Relaxed structures from a DFT study of Mn substituting for Si at the (112)[1-10] symmetric tilt grain boundary in C11b MoSi2

They can include metastable forms and reference structures, such as a clean host or a free molecule. Learned potentials proposed many of the starting structures, and made any amorphous part.

A slab (1 Mn, 56 Mo and 111 Si atoms, net moment 3.1 μB), relaxed in r2SCAN with the first 20 atoms held:
168
Lattice="9.056 0 0 4.528 9.0347 0 0 0 40.27" pbc="T T F"
Si 5.659 2.78 17.809
Si 10.187 2.78 17.809
Si 5.659 7.297 17.809
Si 10.187 7.297 17.809
Si 3.395 4.061 18.023
Si 7.923 4.061 18.023
Si 7.923 8.578 18.023
Si 12.451 8.578 18.023
Mo 1.131 0.563 19.155
Mo 5.659 0.563 19.155
Mo 5.659 5.081 19.155
Mo 10.187 5.081 19.155
Si 3.395 4.065 20.284
Si 7.923 4.065 20.284
Si 7.923 8.582 20.284
Si 12.451 8.582 20.284
Si 5.659 2.782 20.499
Si 10.187 2.782 20.499
Si 5.659 7.3 20.499
Si 10.187 7.3 20.499
Si 3.394 2.138 6.498
Si 7.923 2.138 6.498
Si 3.395 6.656 6.498
Si 7.922 6.656 6.498
Mo 5.659 2.809 7.292
Mo 10.187 2.809 7.292
Mo 5.659 7.326 7.292
Mo 10.187 7.326 7.292
Si 3.395 3.993 7.931
Si 7.923 3.993 7.931
Si 7.923 8.51 7.931
Si 12.451 8.51 7.931
Si 1.131 0.597 8.425
Si 5.659 0.597 8.425
Si 5.659 5.114 8.425
Si 10.187 5.114 8.425
Mo 3.395 1.732 9.191
Mo 7.923 1.732 9.191
Mo 3.395 6.249 9.191
Mo 7.923 6.249 9.191
Si 5.659 2.846 9.805
Si 10.187 2.846 9.805
Si 5.659 7.363 9.805
Si 10.187 7.363 9.805
Si 3.395 3.993 10.47
Si 7.923 3.993 10.47
Si 7.923 8.511 10.47
Si 12.451 8.511 10.47
Mo 1.131 0.601 11.131
Mo 5.659 0.601 11.131
Mo 5.659 5.118 11.131
Mo 10.187 5.118 11.131
Si 3.395 1.725 11.763
Si 7.923 1.725 11.763
Si 3.395 6.242 11.763
Si 7.923 6.242 11.763
Si 5.659 2.868 12.448
Si 10.187 2.868 12.448
Si 5.659 7.385 12.448
Si 10.187 7.385 12.448
Mo 3.395 3.997 13.073
Mo 7.923 3.997 13.073
Mo 7.923 8.514 13.073
Mo 12.451 8.514 13.073
Si 1.131 0.598 13.729
Si 5.659 0.598 13.729
Si 5.659 5.115 13.729
Si 10.187 5.115 13.729
Si 3.395 1.743 14.412
Si 7.923 1.743 14.412
Si 3.395 6.26 14.412
Si 7.923 6.26 14.412
Mo 5.659 2.866 15.064
Mo 10.187 2.866 15.064
Mo 5.659 7.384 15.064
Mo 10.187 7.384 15.064
Si 3.395 4.001 15.598
Si 7.923 4.001 15.598
Si 7.923 8.518 15.598
Si 12.451 8.518 15.598
Si 1.131 0.605 16.402
Si 5.659 0.605 16.402
Si 5.659 5.122 16.402
Si 10.187 5.122 16.402
Mo 3.395 1.738 16.955
Mo 7.923 1.738 16.955
Mo 3.395 6.256 16.955
Mo 7.923 6.256 16.955
Mo 3.395 1.741 21.354
Mo 7.923 1.741 21.354
Mo 3.395 6.259 21.354
Mo 7.923 6.259 21.354
Si 1.131 0.606 21.905
Si 5.659 0.606 21.903
Si 5.659 5.124 21.904
Si 10.187 5.124 21.902
Si 3.395 4.003 22.709
Si 7.923 4.003 22.709
Si 7.923 8.521 22.71
Si 12.451 8.521 22.71
Mo 5.659 2.868 23.244
Mo 10.187 2.868 23.244
Mo 5.659 7.386 23.246
Mo 10.187 7.385 23.244
Si 3.395 1.747 23.896
Si 7.923 1.747 23.896
Si 3.395 6.264 23.897
Si 7.923 6.264 23.897
Si 1.131 0.6 24.58
Si 5.659 0.599 24.573
Si 5.659 5.117 24.574
Si 10.187 5.116 24.57
Mo 3.395 4 25.237
Mo 7.922 4 25.237
Mo 7.922 8.518 25.239
Mo 12.452 8.518 25.239
Si 5.659 2.877 25.861
Si 10.187 2.876 25.861
Si 5.659 7.394 25.863
Si 10.187 7.394 25.86
Si 3.394 1.726 26.541
Si 7.923 1.726 26.541
Si 3.397 6.248 26.547
Si 7.921 6.248 26.547
Mo 1.131 0.61 27.184
Mo 5.659 0.607 27.174
Mo 5.659 5.126 27.18
Mo 10.187 5.126 27.167
Si 3.396 4 27.836
Si 7.921 4 27.836
Si 7.918 8.519 27.849
Si 12.455 8.519 27.849
Si 10.187 2.844 28.494
Si 5.659 2.852 28.505
Si 5.659 7.379 28.509
Si 10.187 7.37 28.499
Mo 3.402 1.728 29.135
Mo 7.915 1.728 29.135
Mo 3.395 6.248 29.138
Mo 7.923 6.247 29.138
Si 5.659 0.59 29.792
Si 5.659 5.129 29.811
Si 10.187 5.118 29.764
Si 1.131 0.625 29.884
Si 3.401 3.976 30.46
Si 7.916 3.976 30.46
Si 7.9 8.485 30.487
Si 12.473 8.485 30.487
Mo 10.187 2.912 31.043
Mo 5.659 2.836 31.08
Mo 5.659 7.347 31.076
Mo 10.187 7.364 31.074
Si 3.362 1.676 31.787
Si 7.955 1.676 31.786
Si 3.401 6.231 31.857
Si 7.917 6.231 31.857
Si 5.659 0.591 32.34
Si 10.187 5.131 32.295
Si 5.659 5.116 32.365
Mn 1.131 1.118 33.019
Mo 3.383 3.909 32.966
Mo 7.934 3.907 32.966
Mo 7.936 8.442 32.989
Mo 12.437 8.442 32.989
Si 5.658 3.235 33.749
Si 5.659 7.782 33.666
Si 10.187 7.752 33.752
Si 10.187 3.471 33.924

A slab (1 Mn, 56 Mo and 111 Si atoms, net moment 4 μB), relaxed in r2SCAN with the first 20 atoms held:
168
Lattice="9.056 0 0 4.528 9.0347 0 0 0 40.27" pbc="T T F"
Si 5.659 2.78 17.809
Si 10.187 2.78 17.809
Si 5.659 7.297 17.809
Si 10.187 7.297 17.809
Si 3.395 4.061 18.023
Si 7.923 4.061 18.023
Si 7.923 8.578 18.023
Si 12.451 8.578 18.023
Mo 1.131 0.563 19.155
Mo 5.659 0.563 19.155
Mo 5.659 5.081 19.155
Mo 10.187 5.081 19.155
Si 3.395 4.065 20.284
Si 7.923 4.065 20.284
Si 7.923 8.582 20.284
Si 12.451 8.582 20.284
Si 5.659 2.782 20.499
Si 10.187 2.782 20.499
Si 5.659 7.3 20.499
Si 10.187 7.3 20.499
Si 3.395 2.138 6.498
Si 7.923 2.138 6.498
Si 3.395 6.655 6.498
Si 7.923 6.655 6.498
Mo 5.659 2.808 7.292
Mo 10.187 2.808 7.292
Mo 5.659 7.326 7.292
Mo 10.187 7.326 7.292
Si 3.395 3.993 7.931
Si 7.923 3.993 7.931
Si 7.923 8.51 7.931
Si 12.451 8.51 7.931
Si 1.131 0.597 8.425
Si 5.659 0.597 8.425
Si 5.659 5.114 8.425
Si 10.187 5.114 8.425
Mo 3.395 1.731 9.191
Mo 7.923 1.731 9.191
Mo 3.395 6.248 9.191
Mo 7.923 6.248 9.191
Si 5.659 2.845 9.805
Si 10.187 2.845 9.805
Si 5.659 7.363 9.805
Si 10.187 7.363 9.805
Si 3.395 3.993 10.47
Si 7.923 3.993 10.47
Si 7.923 8.51 10.47
Si 12.451 8.51 10.47
Mo 1.131 0.6 11.131
Mo 5.659 0.6 11.131
Mo 5.659 5.118 11.131
Mo 10.187 5.118 11.131
Si 3.395 1.724 11.763
Si 7.923 1.724 11.763
Si 3.395 6.242 11.763
Si 7.923 6.242 11.763
Si 5.659 2.867 12.448
Si 10.187 2.867 12.448
Si 5.659 7.385 12.448
Si 10.187 7.385 12.448
Mo 3.395 3.996 13.073
Mo 7.923 3.996 13.073
Mo 7.923 8.514 13.073
Mo 12.451 8.514 13.073
Si 1.131 0.597 13.729
Si 5.659 0.597 13.729
Si 5.659 5.115 13.729
Si 10.187 5.115 13.729
Si 3.395 1.743 14.412
Si 7.923 1.743 14.412
Si 3.395 6.26 14.412
Si 7.923 6.26 14.412
Mo 5.659 2.866 15.064
Mo 10.187 2.866 15.064
Mo 5.659 7.384 15.064
Mo 10.187 7.384 15.064
Si 3.395 4.001 15.598
Si 7.923 4.001 15.598
Si 7.923 8.518 15.598
Si 12.451 8.518 15.598
Si 1.131 0.605 16.402
Si 5.659 0.605 16.402
Si 5.659 5.122 16.402
Si 10.187 5.122 16.402
Mo 3.395 1.738 16.955
Mo 7.923 1.738 16.955
Mo 3.395 6.256 16.955
Mo 7.923 6.256 16.955
Mo 3.395 1.741 21.354
Mo 7.923 1.741 21.354
Mo 3.395 6.259 21.354
Mo 7.923 6.259 21.354
Si 1.131 0.606 21.904
Si 5.659 0.606 21.903
Si 5.659 5.124 21.903
Si 10.187 5.124 21.903
Si 3.396 4.003 22.71
Si 7.924 4.003 22.709
Si 7.924 8.521 22.71
Si 12.452 8.521 22.71
Mo 5.66 2.867 23.243
Mo 10.188 2.868 23.244
Mo 5.66 7.385 23.243
Mo 10.188 7.385 23.244
Si 3.396 1.747 23.897
Si 7.924 1.747 23.897
Si 3.396 6.264 23.897
Si 7.924 6.264 23.897
Si 1.132 0.6 24.574
Si 5.66 0.599 24.574
Si 5.66 5.116 24.571
Si 10.188 5.117 24.574
Mo 3.396 4 25.237
Mo 7.924 4 25.237
Mo 7.924 8.517 25.237
Mo 12.452 8.517 25.237
Si 5.66 2.876 25.86
Si 10.188 2.877 25.861
Si 5.66 7.394 25.859
Si 10.188 7.394 25.861
Si 3.396 1.729 26.546
Si 7.925 1.729 26.546
Si 3.396 6.247 26.548
Si 7.925 6.247 26.548
Mo 1.133 0.61 27.172
Mo 5.661 0.607 27.174
Mo 5.661 5.125 27.17
Mo 10.189 5.126 27.174
Si 3.396 4.001 27.84
Si 7.926 4.001 27.84
Si 7.924 8.52 27.841
Si 12.454 8.52 27.841
Si 5.661 2.849 28.501
Si 10.189 2.852 28.503
Si 5.661 7.374 28.497
Si 10.189 7.37 28.506
Mo 3.401 1.733 29.135
Mo 7.921 1.733 29.136
Mo 3.394 6.247 29.139
Mo 7.929 6.247 29.139
Si 1.133 0.615 29.815
Si 5.661 0.602 29.793
Si 5.661 5.119 29.77
Si 10.189 5.123 29.797
Si 3.398 3.979 30.472
Si 7.925 3.979 30.472
Si 7.92 8.499 30.468
Si 12.459 8.499 30.468
Mo 5.662 7.379 31.024
Mo 5.662 2.859 31.08
Mo 10.189 2.862 31.07
Mo 10.19 7.378 31.082
Si 3.356 1.726 31.849
Si 7.967 1.726 31.849
Si 3.402 6.261 31.869
Si 7.922 6.261 31.868
Si 5.662 0.6 32.336
Si 5.661 5.091 32.288
Si 10.19 5.122 32.346
Si 1.134 0.534 32.428
Mo 3.392 3.945 32.978
Mo 7.931 3.946 32.978
Mo 7.929 8.482 32.972
Mo 12.451 8.482 32.973
Si 10.189 3.211 33.734
Si 5.662 3.275 33.781
Mn 5.662 7.239 33.776
Si 10.19 7.78 33.774

A slab (1 Mn, 56 Mo and 111 Si atoms, net moment 3.9 μB), relaxed in r2SCAN with the first 20 atoms held:
168
Lattice="9.056 0 0 4.528 9.0347 0 0 0 40.27" pbc="T T F"
Si 5.659 2.78 17.809
Si 10.187 2.78 17.809
Si 5.659 7.297 17.809
Si 10.187 7.297 17.809
Si 3.395 4.061 18.023
Si 7.923 4.061 18.023
Si 7.923 8.578 18.023
Si 12.451 8.578 18.023
Mo 1.131 0.563 19.155
Mo 5.659 0.563 19.155
Mo 5.659 5.081 19.155
Mo 10.187 5.081 19.155
Si 3.395 4.065 20.284
Si 7.923 4.065 20.284
Si 7.923 8.582 20.284
Si 12.451 8.582 20.284
Si 5.659 2.782 20.499
Si 10.187 2.782 20.499
Si 5.659 7.3 20.499
Si 10.187 7.3 20.499
Mn 1.634 0.461 5.905
Si 3.403 6.717 6.44
Si 7.887 6.771 6.393
Si 3.464 2.046 6.51
Si 7.934 2.126 6.498
Mo 5.679 2.822 7.302
Mo 10.188 2.801 7.315
Mo 5.64 7.309 7.301
Mo 10.182 7.342 7.272
Si 3.387 3.972 7.911
Si 7.951 3.989 7.928
Si 7.943 8.545 7.911
Si 12.435 8.509 7.938
Si 5.666 0.602 8.429
Si 10.197 5.134 8.402
Si 1.097 0.586 8.491
Si 5.656 5.093 8.454
Mo 3.392 1.731 9.187
Mo 7.928 1.728 9.188
Mo 3.385 6.248 9.191
Mo 7.925 6.259 9.175
Si 5.659 2.845 9.808
Si 10.189 2.852 9.818
Si 5.658 7.356 9.807
Si 10.184 7.366 9.794
Si 3.397 4 10.465
Si 7.92 4.002 10.469
Si 7.921 8.509 10.467
Si 12.445 8.504 10.478
Mo 1.13 0.6 11.139
Mo 5.657 0.603 11.13
Mo 5.659 5.111 11.138
Mo 10.184 5.118 11.125
Si 3.394 1.725 11.767
Si 7.922 1.726 11.765
Si 3.395 6.24 11.756
Si 7.92 6.242 11.751
Si 5.658 2.868 12.448
Si 10.185 2.87 12.45
Si 5.658 7.383 12.45
Si 10.185 7.385 12.446
Mo 3.392 3.997 13.074
Mo 7.923 3.997 13.073
Mo 7.922 8.513 13.072
Mo 12.45 8.513 13.074
Si 1.13 0.597 13.734
Si 5.658 0.597 13.729
Si 5.658 5.113 13.731
Si 10.186 5.115 13.727
Si 3.394 1.743 14.412
Si 7.922 1.743 14.412
Si 3.394 6.26 14.412
Si 7.922 6.26 14.41
Mo 5.658 2.866 15.064
Mo 10.186 2.866 15.066
Mo 5.658 7.383 15.065
Mo 10.186 7.383 15.062
Si 3.394 4.002 15.598
Si 7.922 4.002 15.598
Si 7.922 8.518 15.598
Si 12.45 8.518 15.599
Si 1.131 0.604 16.403
Si 5.658 0.604 16.402
Si 5.658 5.122 16.403
Si 10.186 5.122 16.402
Mo 3.395 1.739 16.955
Mo 7.922 1.739 16.955
Mo 3.394 6.256 16.955
Mo 7.923 6.256 16.955
Mo 3.395 1.741 21.354
Mo 7.923 1.741 21.354
Mo 3.395 6.259 21.354
Mo 7.923 6.259 21.354
Si 1.131 0.607 21.904
Si 5.659 0.607 21.904
Si 5.659 5.124 21.904
Si 10.187 5.124 21.903
Si 3.395 4.004 22.709
Si 7.923 4.004 22.709
Si 7.923 8.521 22.71
Si 12.451 8.521 22.71
Mo 5.659 2.868 23.244
Mo 10.187 2.868 23.244
Mo 5.659 7.386 23.244
Mo 10.187 7.386 23.244
Si 3.395 1.748 23.897
Si 7.923 1.748 23.897
Si 3.395 6.265 23.897
Si 7.923 6.265 23.897
Si 1.131 0.6 24.575
Si 5.659 0.6 24.573
Si 5.659 5.118 24.573
Si 10.187 5.118 24.574
Mo 3.395 4.001 25.236
Mo 7.923 4.001 25.236
Mo 7.923 8.518 25.237
Mo 12.451 8.518 25.237
Si 5.659 2.878 25.861
Si 10.187 2.877 25.86
Si 5.659 7.395 25.864
Si 10.187 7.394 25.861
Si 3.395 1.73 26.545
Si 7.923 1.73 26.545
Si 3.396 6.247 26.547
Si 7.922 6.247 26.547
Mo 1.131 0.61 27.172
Mo 5.659 0.608 27.174
Mo 5.659 5.127 27.172
Mo 10.187 5.128 27.173
Si 3.396 4.004 27.84
Si 7.923 4.004 27.84
Si 7.921 8.519 27.839
Si 12.453 8.519 27.839
Si 5.659 2.856 28.502
Si 10.187 2.853 28.492
Si 5.659 7.376 28.518
Si 10.187 7.369 28.502
Mo 3.399 1.733 29.132
Mo 7.919 1.733 29.132
Mo 3.393 6.249 29.14
Mo 7.926 6.249 29.14
Si 1.131 0.618 29.818
Si 5.659 0.605 29.789
Si 5.659 5.122 29.788
Si 10.187 5.127 29.8
Si 3.395 3.982 30.468
Si 7.924 3.982 30.468
Si 7.921 8.499 30.465
Si 12.454 8.499 30.465
Mo 5.659 2.865 31.077
Mo 10.187 2.865 31.052
Mo 5.659 7.39 31.051
Mo 10.187 7.375 31.077
Si 3.364 1.724 31.836
Si 7.955 1.724 31.835
Si 3.407 6.258 31.848
Si 7.912 6.258 31.847
Si 5.659 0.594 32.315
Si 5.659 5.136 32.336
Si 1.131 0.548 32.411
Si 10.187 5.11 32.366
Mo 3.387 3.929 32.974
Mo 7.931 3.929 32.973
Mo 7.941 8.493 32.959
Mo 12.433 8.494 32.959
Si 10.187 3.088 33.669
Si 10.187 7.755 33.742
Si 5.659 3.28 33.766

A slab (56 Mo and 112 Si atoms), relaxed in r2SCAN with the first 20 atoms held:
168
Lattice="9.056 0 0 4.528 9.0347 0 0 0 40.27" pbc="T T F"
Si 5.659 2.78 17.809
Si 10.187 2.78 17.809
Si 5.659 7.297 17.809
Si 10.187 7.297 17.809
Si 3.395 4.061 18.023
Si 7.923 4.061 18.023
Si 7.923 8.578 18.023
Si 12.451 8.578 18.023
Mo 1.131 0.563 19.155
Mo 5.659 0.563 19.155
Mo 5.659 5.081 19.155
Mo 10.187 5.081 19.155
Si 3.395 4.065 20.284
Si 7.923 4.065 20.284
Si 7.923 8.582 20.284
Si 12.451 8.582 20.284
Si 5.659 2.782 20.499
Si 10.187 2.782 20.499
Si 5.659 7.3 20.499
Si 10.187 7.3 20.499
Si 1.592 0.53 6.187
Si 3.502 1.878 6.546
Si 7.92 2.063 6.543
Si 3.399 6.616 6.518
Si 7.923 6.527 6.553
Mo 5.672 2.828 7.298
Mo 10.195 2.804 7.325
Mo 10.187 7.324 7.284
Mo 5.652 7.381 7.255
Si 7.963 8.551 7.824
Si 3.389 3.956 7.874
Si 7.955 4.003 7.894
Si 12.425 8.521 7.9
Si 5.669 0.609 8.434
Si 5.647 5.106 8.427
Si 10.216 5.129 8.419
Si 1.088 0.591 8.571
Mo 3.385 1.735 9.186
Mo 7.931 1.731 9.183
Mo 3.408 6.257 9.181
Mo 7.912 6.255 9.177
Si 5.66 2.856 9.8
Si 10.189 2.865 9.824
Si 5.663 7.359 9.801
Si 10.183 7.363 9.802
Si 3.399 4.01 10.455
Si 7.919 4.011 10.461
Si 7.923 8.513 10.45
Si 12.443 8.506 10.469
Mo 1.132 0.604 11.144
Mo 5.659 0.606 11.123
Mo 5.659 5.114 11.137
Mo 10.189 5.125 11.127
Si 3.397 1.727 11.769
Si 7.922 1.729 11.766
Si 3.398 6.242 11.759
Si 7.921 6.24 11.763
Si 5.659 2.874 12.446
Si 5.66 7.387 12.447
Si 10.186 7.389 12.447
Si 10.187 2.873 12.455
Mo 3.392 3.998 13.071
Mo 7.926 3.997 13.072
Mo 7.923 8.516 13.069
Mo 12.45 8.516 13.071
Si 1.13 0.597 13.741
Si 5.659 0.598 13.728
Si 5.659 5.116 13.727
Si 10.188 5.117 13.727
Si 3.396 1.746 14.411
Si 7.923 1.745 14.412
Si 3.395 6.261 14.411
Si 7.923 6.261 14.412
Mo 5.659 2.867 15.063
Mo 10.187 2.867 15.068
Mo 5.659 7.384 15.063
Mo 10.187 7.384 15.062
Si 3.395 4.002 15.597
Si 7.923 4.002 15.597
Si 7.923 8.519 15.597
Si 12.451 8.519 15.598
Si 1.131 0.605 16.405
Si 5.659 0.605 16.402
Si 5.659 5.121 16.403
Si 10.187 5.122 16.402
Mo 3.396 1.739 16.954
Mo 7.922 1.739 16.955
Mo 3.395 6.256 16.954
Mo 7.923 6.256 16.954
Mo 3.395 1.742 21.354
Mo 7.923 1.742 21.354
Mo 3.395 6.259 21.354
Mo 7.923 6.259 21.354
Si 1.131 0.607 21.905
Si 5.659 0.607 21.904
Si 5.659 5.125 21.904
Si 10.187 5.125 21.904
Si 3.395 4.005 22.71
Si 7.923 4.005 22.71
Si 7.923 8.522 22.71
Si 12.451 8.522 22.71
Mo 5.659 2.869 23.244
Mo 10.187 2.869 23.244
Mo 5.659 7.387 23.244
Mo 10.187 7.387 23.244
Si 3.395 1.749 23.897
Si 7.923 1.749 23.897
Si 3.395 6.266 23.898
Si 7.922 6.266 23.898
Si 1.131 0.601 24.576
Si 5.659 0.601 24.574
Si 5.659 5.119 24.574
Si 10.187 5.119 24.575
Mo 3.395 4.002 25.237
Mo 7.922 4.002 25.237
Mo 7.923 8.519 25.238
Mo 12.45 8.519 25.238
Si 5.659 2.88 25.862
Si 10.187 2.879 25.86
Si 5.659 7.397 25.864
Si 10.187 7.396 25.861
Si 3.395 1.732 26.546
Si 7.923 1.732 26.546
Si 3.395 6.249 26.548
Si 7.922 6.249 26.548
Mo 1.131 0.612 27.174
Mo 5.659 0.61 27.175
Mo 5.659 5.129 27.173
Mo 10.187 5.13 27.174
Si 3.395 4.006 27.841
Si 7.922 4.006 27.841
Si 7.921 8.521 27.84
Si 12.453 8.521 27.84
Si 5.659 2.858 28.503
Si 10.187 2.855 28.493
Si 5.659 7.378 28.519
Si 10.187 7.372 28.503
Mo 3.399 1.736 29.133
Mo 7.919 1.736 29.133
Mo 3.392 6.251 29.141
Mo 7.925 6.251 29.14
Si 1.131 0.621 29.82
Si 5.659 0.607 29.79
Si 5.659 5.125 29.789
Si 10.187 5.13 29.801
Si 3.395 3.985 30.47
Si 7.923 3.985 30.469
Si 7.92 8.501 30.466
Si 12.453 8.502 30.467
Mo 5.659 2.868 31.079
Mo 10.187 2.868 31.053
Mo 5.659 7.393 31.052
Mo 10.187 7.377 31.078
Si 3.363 1.727 31.837
Si 7.954 1.727 31.837
Si 3.406 6.261 31.849
Si 7.912 6.261 31.848
Si 5.659 0.597 32.317
Si 5.659 5.139 32.337
Si 1.131 0.551 32.413
Si 10.187 5.112 32.368
Mo 3.386 3.933 32.975
Mo 7.931 3.933 32.975
Mo 7.941 8.496 32.961
Mo 12.432 8.496 32.961
Si 10.186 3.088 33.669
Si 10.187 7.757 33.744
Si 5.659 3.284 33.768
